Relaxed structures from a DFT study of HCl adsorbed on bare tetragonal SrTiO3(001), SrO-ended

They can include metastable forms and reference structures, such as a clean host or a free molecule. Learned potentials proposed many of the starting structures, and made any amorphous part.

A slab (ClHO56Sr24Ti16), relaxed in r2SCAN+rVV10 with the first 40 atoms held:
98
Lattice="11.0046 0 0 0 11.0046 0 0 0 25" pbc="T T F"
O 5.495 0.001 5
O 10.998 0.001 5
O 2.754 2.752 5
O 8.257 2.752 5
O 5.495 5.503 5
O 10.998 5.503 5
O 2.754 8.255 5
O 8.257 8.255 5
Sr 2.751 0.003 5.193
Sr 8.253 0.003 5.193
Sr 5.499 2.754 5.193
Sr 11.001 2.754 5.193
Sr 2.751 5.505 5.193
Sr 8.253 5.505 5.193
Sr 5.499 8.256 5.193
Sr 11.001 8.256 5.193
Ti 5.501 0.002 6.918
Ti 11.003 0.002 6.918
Ti 2.749 2.753 6.918
Ti 8.252 2.753 6.918
Ti 5.501 5.505 6.918
Ti 11.003 5.505 6.918
Ti 2.749 8.256 6.918
Ti 8.252 8.256 6.918
O 4.061 1.313 6.957
O 9.564 1.313 6.957
O 1.31 1.441 6.95
O 6.812 1.441 6.95
O 4.188 4.064 6.958
O 9.69 4.064 6.958
O 1.437 4.192 6.951
O 6.939 4.192 6.951
O 4.061 6.816 6.957
O 9.564 6.816 6.957
O 1.31 6.943 6.95
O 6.812 6.943 6.95
O 4.188 9.567 6.958
O 9.69 9.567 6.958
O 1.437 9.694 6.951
O 6.939 9.694 6.951
O 0.026 0.038 8.918
Sr 8.25 0 8.928
O 5.45 0.064 8.925
Sr 5.55 2.748 8.936
O 8.249 2.746 8.912
Sr 10.946 2.748 8.924
O 0.006 5.502 8.903
O 5.475 5.488 8.918
Sr 8.248 5.508 8.919
Sr 2.756 5.556 8.929
Sr 5.497 8.247 8.921
O 8.268 8.234 8.889
O 2.755 8.254 8.911
Sr 10.999 8.26 8.92
Sr 2.744 10.953 8.929
O 2.792 2.7 8.974
Ti 2.745 2.757 10.819
O 9.695 6.948 10.847
O 6.814 9.547 10.766
O 9.561 9.701 10.847
Ti 0.011 0.003 10.945
O 6.937 1.319 10.886
O 9.696 1.449 10.888
Ti 8.248 2.751 10.927
O 1.304 4.048 10.854
O 6.805 4.059 10.873
O 4.032 4.191 10.943
O 9.556 4.197 10.864
Ti 5.5 5.492 10.94
Ti 11.001 5.513 10.903
O 1.443 6.814 10.869
O 6.943 6.807 10.857
O 4.191 6.953 10.891
Ti 2.756 8.267 10.929
Ti 8.245 8.264 10.878
O 1.298 9.559 10.862
O 4.041 9.716 10.884
Ti 5.507 -0.001 10.956
O 1.467 1.319 10.978
O 4.169 1.479 11.139
Sr 8.26 5.53 12.638
Sr 10.979 8.256 12.639
Sr 10.949 2.797 12.669
Sr 2.724 5.569 12.675
Sr 5.553 8.25 12.655
Sr 8.261 10.969 12.662
Sr 5.601 2.753 12.792
O 8.245 2.78 12.834
O 5.544 5.517 12.834
O 10.974 5.532 12.807
O 2.726 8.27 12.833
O 8.245 8.266 12.797
O 5.683 10.816 12.784
Sr 2.773 10.93 12.776
O 10.972 10.951 12.833
O 2.447 3.069 13.014
H 2.88 2.637 13.775
Cl 4.011 1.494 15.045

A slab (ClHO56Sr24Ti16), relaxed in r2SCAN+rVV10 with the first 40 atoms held:
98
Lattice="11.0046 0 0 0 11.0046 0 0 0 25" pbc="T T F"
O 5.495 0.001 5
O 10.998 0.001 5
O 2.754 2.752 5
O 8.257 2.752 5
O 5.495 5.503 5
O 10.998 5.503 5
O 2.754 8.255 5
O 8.257 8.255 5
Sr 2.751 0.003 5.193
Sr 8.253 0.003 5.193
Sr 5.499 2.754 5.193
Sr 11.001 2.754 5.193
Sr 2.751 5.505 5.193
Sr 8.253 5.505 5.193
Sr 5.499 8.256 5.193
Sr 11.001 8.256 5.193
Ti 5.501 0.002 6.918
Ti 11.003 0.002 6.918
Ti 2.749 2.753 6.918
Ti 8.252 2.753 6.918
Ti 5.501 5.505 6.918
Ti 11.003 5.505 6.918
Ti 2.749 8.256 6.918
Ti 8.252 8.256 6.918
O 4.061 1.313 6.957
O 9.564 1.313 6.957
O 1.31 1.441 6.95
O 6.812 1.441 6.95
O 4.188 4.064 6.958
O 9.69 4.064 6.958
O 1.437 4.192 6.951
O 6.939 4.192 6.951
O 4.061 6.816 6.957
O 9.564 6.816 6.957
O 1.31 6.943 6.95
O 6.812 6.943 6.95
O 4.188 9.567 6.958
O 9.69 9.567 6.958
O 1.437 9.694 6.951
O 6.939 9.694 6.951
O 0.009 0.008 8.921
Sr 2.751 0.004 8.921
O 5.507 0.003 8.917
Sr 8.248 0.003 8.917
O 2.737 2.744 8.918
O 8.248 2.748 8.917
Sr 5.5 2.753 8.917
Sr 11.003 2.756 8.919
O 0.004 5.505 8.917
Sr 2.749 5.505 8.917
O 5.509 5.508 8.914
Sr 8.251 5.504 8.917
O 8.243 8.249 8.914
O 2.743 8.254 8.917
Sr 5.5 8.255 8.917
Sr 11.003 8.252 8.918
Ti 5.501 0.002 10.917
Ti 11.002 0 10.91
O 1.433 1.315 10.917
O 6.938 1.316 10.887
O 4.185 1.436 10.877
O 9.691 1.438 10.883
Ti 2.751 2.755 10.92
Ti 8.253 2.753 10.918
O 1.313 4.067 10.884
O 6.817 4.068 10.88
O 4.067 4.191 10.86
O 9.568 4.188 10.875
Ti -0.001 5.504 10.917
Ti 5.501 5.504 10.911
O 1.434 6.819 10.886
O 6.936 6.819 10.884
O 4.186 6.94 10.876
O 9.688 6.938 10.878
Ti 2.749 8.257 10.917
Ti 8.252 8.256 10.912
O 1.314 9.571 10.884
O 6.815 9.57 10.882
O 4.065 9.691 10.875
O 9.564 9.689 10.857
Sr 5.499 2.757 12.639
Sr 2.758 5.503 12.638
Sr 8.253 5.503 12.639
Sr 5.499 8.255 12.638
Sr 10.998 8.258 12.643
Sr 8.257 11 12.641
Sr 11 2.762 12.654
Sr 2.762 11.003 12.656
O 2.784 2.782 12.83
O 8.258 2.759 12.835
O 5.494 5.499 12.832
O 10.996 5.497 12.836
O 2.758 8.258 12.835
O 8.258 8.259 12.831
O 5.491 11.002 12.836
O 10.958 10.962 12.835
Cl 0.873 0.868 15.312
H 1.434 1.424 16.332

A slab (ClHO56Sr24Ti16), relaxed in r2SCAN+rVV10 with the first 40 atoms held:
98
Lattice="11.0046 0 0 0 11.0046 0 0 0 25" pbc="T T F"
O 5.495 0.001 5
O 10.998 0.001 5
O 2.754 2.752 5
O 8.257 2.752 5
O 5.495 5.503 5
O 10.998 5.503 5
O 2.754 8.255 5
O 8.257 8.255 5
Sr 2.751 0.003 5.193
Sr 8.253 0.003 5.193
Sr 5.499 2.754 5.193
Sr 11.001 2.754 5.193
Sr 2.751 5.505 5.193
Sr 8.253 5.505 5.193
Sr 5.499 8.256 5.193
Sr 11.001 8.256 5.193
Ti 5.501 0.002 6.918
Ti 11.003 0.002 6.918
Ti 2.749 2.753 6.918
Ti 8.252 2.753 6.918
Ti 5.501 5.505 6.918
Ti 11.003 5.505 6.918
Ti 2.749 8.256 6.918
Ti 8.252 8.256 6.918
O 4.061 1.313 6.957
O 9.564 1.313 6.957
O 1.31 1.441 6.95
O 6.812 1.441 6.95
O 4.188 4.064 6.958
O 9.69 4.064 6.958
O 1.437 4.192 6.951
O 6.939 4.192 6.951
O 4.061 6.816 6.957
O 9.564 6.816 6.957
O 1.31 6.943 6.95
O 6.812 6.943 6.95
O 4.188 9.567 6.958
O 9.69 9.567 6.958
O 1.437 9.694 6.951
O 6.939 9.694 6.951
Sr 2.804 0.008 8.929
O 2.71 2.726 8.919
O 8.25 2.748 8.904
Sr 0.002 2.81 8.923
Sr 5.496 2.757 8.919
O 0.007 5.502 8.912
Sr 2.751 5.506 8.927
O 5.523 5.484 8.889
Sr 8.247 5.508 8.919
Sr 0.004 8.205 8.936
O 2.683 8.308 8.925
Sr 5.51 8.26 8.921
O 8.264 8.282 8.918
O 5.505 10.995 8.911
Sr 8.2 10.999 8.93
O 0.052 10.96 8.974
Ti 10.997 0.006 10.818
O 4.051 4.197 10.847
O 4.21 6.944 10.763
O 6.945 1.304 10.869
O 9.71 1.449 10.854
O 4.201 1.454 10.859
Ti 2.747 2.739 10.944
Ti 8.241 2.756 10.904
O 1.299 4.056 10.891
O 6.804 4.058 10.852
O 9.556 4.2 10.866
Ti 0.001 5.508 10.927
Ti 5.489 5.511 10.878
O 1.433 6.815 10.885
O 6.95 6.809 10.857
O 9.697 6.95 10.87
Ti 8.263 8.254 10.942
O 6.801 9.56 10.895
O 4.037 9.717 10.886
O 9.563 9.724 10.946
Ti 5.489 11 10.93
O 1.435 1.281 10.978
Ti 2.751 8.25 10.956
O 1.271 9.585 11.14
Sr 5.499 2.776 12.64
Sr 8.226 5.495 12.638
Sr 8.188 0.03 12.677
Sr 10.96 2.809 12.669
Sr 2.787 5.494 12.663
Sr 5.506 8.202 12.656
O 5.487 0.026 12.833
O 2.807 2.779 12.833
O 8.224 2.779 12.808
O 5.486 5.513 12.797
O 10.977 5.51 12.835
O 2.939 8.071 12.783
O 8.241 8.207 12.834
Sr 11.002 8.155 12.792
Sr 2.824 10.983 12.776
O 10.691 0.305 13.015
H 0.117 10.877 13.777
Cl 1.264 9.733 15.039

A slab (ClHO56Sr24Ti16), relaxed in r2SCAN+rVV10 with the first 40 atoms held:
98
Lattice="11.0046 0 0 0 11.0046 0 0 0 25" pbc="T T F"
O 5.495 0.001 5
O 10.998 0.001 5
O 2.754 2.752 5
O 8.257 2.752 5
O 5.495 5.503 5
O 10.998 5.503 5
O 2.754 8.255 5
O 8.257 8.255 5
Sr 2.751 0.003 5.193
Sr 8.253 0.003 5.193
Sr 5.499 2.754 5.193
Sr 11.001 2.754 5.193
Sr 2.751 5.505 5.193
Sr 8.253 5.505 5.193
Sr 5.499 8.256 5.193
Sr 11.001 8.256 5.193
Ti 5.501 0.002 6.918
Ti 11.003 0.002 6.918
Ti 2.749 2.753 6.918
Ti 8.252 2.753 6.918
Ti 5.501 5.505 6.918
Ti 11.003 5.505 6.918
Ti 2.749 8.256 6.918
Ti 8.252 8.256 6.918
O 4.061 1.313 6.957
O 9.564 1.313 6.957
O 1.31 1.441 6.95
O 6.812 1.441 6.95
O 4.188 4.064 6.958
O 9.69 4.064 6.958
O 1.437 4.192 6.951
O 6.939 4.192 6.951
O 4.061 6.816 6.957
O 9.564 6.816 6.957
O 1.31 6.943 6.95
O 6.812 6.943 6.95
O 4.188 9.567 6.958
O 9.69 9.567 6.958
O 1.437 9.694 6.951
O 6.939 9.694 6.951
Sr 2.753 0.001 8.919
O 5.506 0 8.917
Sr 8.249 0.001 8.918
Sr -0.001 2.757 8.917
O 2.741 2.751 8.918
Sr 5.5 2.753 8.916
O 8.242 2.756 8.914
O 0.004 5.503 8.917
Sr 2.749 5.504 8.918
O 5.508 5.5 8.914
Sr 8.252 5.504 8.917
Sr 0 8.253 8.921
O 2.736 8.262 8.918
Sr 5.501 8.256 8.917
O 8.247 8.256 8.917
O 0.009 11 8.921
Ti 5.501 0 10.917
Ti 11.002 0.002 10.91
O 1.434 1.314 10.888
O 6.935 1.317 10.883
O 4.185 1.436 10.875
O 9.685 1.44 10.858
Ti 2.749 2.75 10.917
Ti 8.252 2.751 10.912
O 1.313 4.067 10.886
O 6.816 4.068 10.883
O 4.066 4.186 10.875
O 9.567 4.189 10.877
Ti 5.501 5.503 10.911
Ti 11.004 5.503 10.917
O 1.433 6.819 10.882
O 6.937 6.819 10.881
O 4.187 6.936 10.86
O 9.687 6.938 10.876
Ti 2.751 8.252 10.92
Ti 8.253 8.254 10.917
O 1.313 9.572 10.917
O 6.817 9.57 10.885
O 4.064 9.69 10.878
O 9.568 9.69 10.878
Sr 8.256 0.004 12.642
Sr 10.996 2.747 12.641
Sr 5.499 2.752 12.638
Sr 2.755 5.503 12.639
Sr 8.252 5.502 12.638
Sr 5.498 8.247 12.638
Sr 2.76 0.002 12.654
Sr 10.998 8.243 12.655
O 5.491 0.004 12.836
O 10.955 0.042 12.835
O 8.259 2.75 12.831
O 2.76 2.751 12.835
O 5.493 5.507 12.832
O 10.996 5.51 12.836
O 2.783 8.223 12.83
O 8.258 8.25 12.834
Cl 0.881 10.137 15.309
H 1.449 9.58 16.325

A slab (ClHO56Sr24Ti16), relaxed in r2SCAN+rVV10 with the first 40 atoms held:
98
Lattice="11.0046 0 0 0 11.0046 0 0 0 25" pbc="T T F"
O 5.495 0.001 5
O 10.998 0.001 5
O 2.754 2.752 5
O 8.257 2.752 5
O 5.495 5.503 5
O 10.998 5.503 5
O 2.754 8.255 5
O 8.257 8.255 5
Sr 2.751 0.003 5.193
Sr 8.253 0.003 5.193
Sr 5.499 2.754 5.193
Sr 11.001 2.754 5.193
Sr 2.751 5.505 5.193
Sr 8.253 5.505 5.193
Sr 5.499 8.256 5.193
Sr 11.001 8.256 5.193
Ti 5.501 0.002 6.918
Ti 11.003 0.002 6.918
Ti 2.749 2.753 6.918
Ti 8.252 2.753 6.918
Ti 5.501 5.505 6.918
Ti 11.003 5.505 6.918
Ti 2.749 8.256 6.918
Ti 8.252 8.256 6.918
O 4.061 1.313 6.957
O 9.564 1.313 6.957
O 1.31 1.441 6.95
O 6.812 1.441 6.95
O 4.188 4.064 6.958
O 9.69 4.064 6.958
O 1.437 4.192 6.951
O 6.939 4.192 6.951
O 4.061 6.816 6.957
O 9.564 6.816 6.957
O 1.31 6.943 6.95
O 6.812 6.943 6.95
O 4.188 9.567 6.958
O 9.69 9.567 6.958
O 1.437 9.694 6.951
O 6.939 9.694 6.951
O 2.74 2.748 8.905
O 8.276 2.734 8.918
Sr 5.505 2.758 8.919
Sr 10.995 2.808 8.93
Sr 2.753 5.511 8.92
O 5.483 5.485 8.89
Sr 8.256 5.496 8.922
O 10.996 5.503 8.912
Sr 0.003 8.203 8.931
O 2.721 8.288 8.919
Sr 5.501 8.254 8.928
O 8.302 8.314 8.924
Sr 2.805 11.003 8.924
O 5.502 11.002 8.912
Sr 8.201 11.002 8.937
O 10.961 10.957 8.973
Ti 0.001 0.007 10.818
O 4.055 4.198 10.849
O 6.94 6.794 10.769
O 4.193 6.952 10.85
Ti 5.506 0.001 10.926
O 1.445 1.294 10.86
O 6.947 1.306 10.873
O 4.197 1.446 10.868
O 9.721 1.44 10.947
Ti 8.253 2.743 10.943
Ti 2.752 2.762 10.905
O 1.302 4.06 10.87
O 6.807 4.053 10.857
O 9.557 4.203 10.892
Ti 5.506 5.513 10.88
Ti 10.998 5.518 10.933
O 1.45 6.804 10.866
O 9.712 6.967 10.889
Ti 2.737 8.259 10.946
O 6.812 9.57 10.883
O 4.053 9.704 10.887
Ti 8.243 8.251 10.956
O 1.278 9.569 10.976
O 9.582 9.733 11.137
Sr 5.491 2.782 12.639
Sr 2.772 5.506 12.641
Sr 2.808 0.045 12.671
Sr 0.027 2.814 12.677
Sr 8.2 5.5 12.658
Sr 5.489 8.22 12.664
O 5.507 0.021 12.835
Sr 8.148 0 12.793
O 2.777 2.779 12.81
O 8.205 2.766 12.834
O 0.02 5.516 12.834
O 5.508 5.513 12.799
O 8.071 8.069 12.785
O 2.78 8.203 12.834
Sr 10.974 8.19 12.777
O 0.301 0.309 13.02
H 10.87 10.89 13.784
Cl 9.718 9.75 15.045
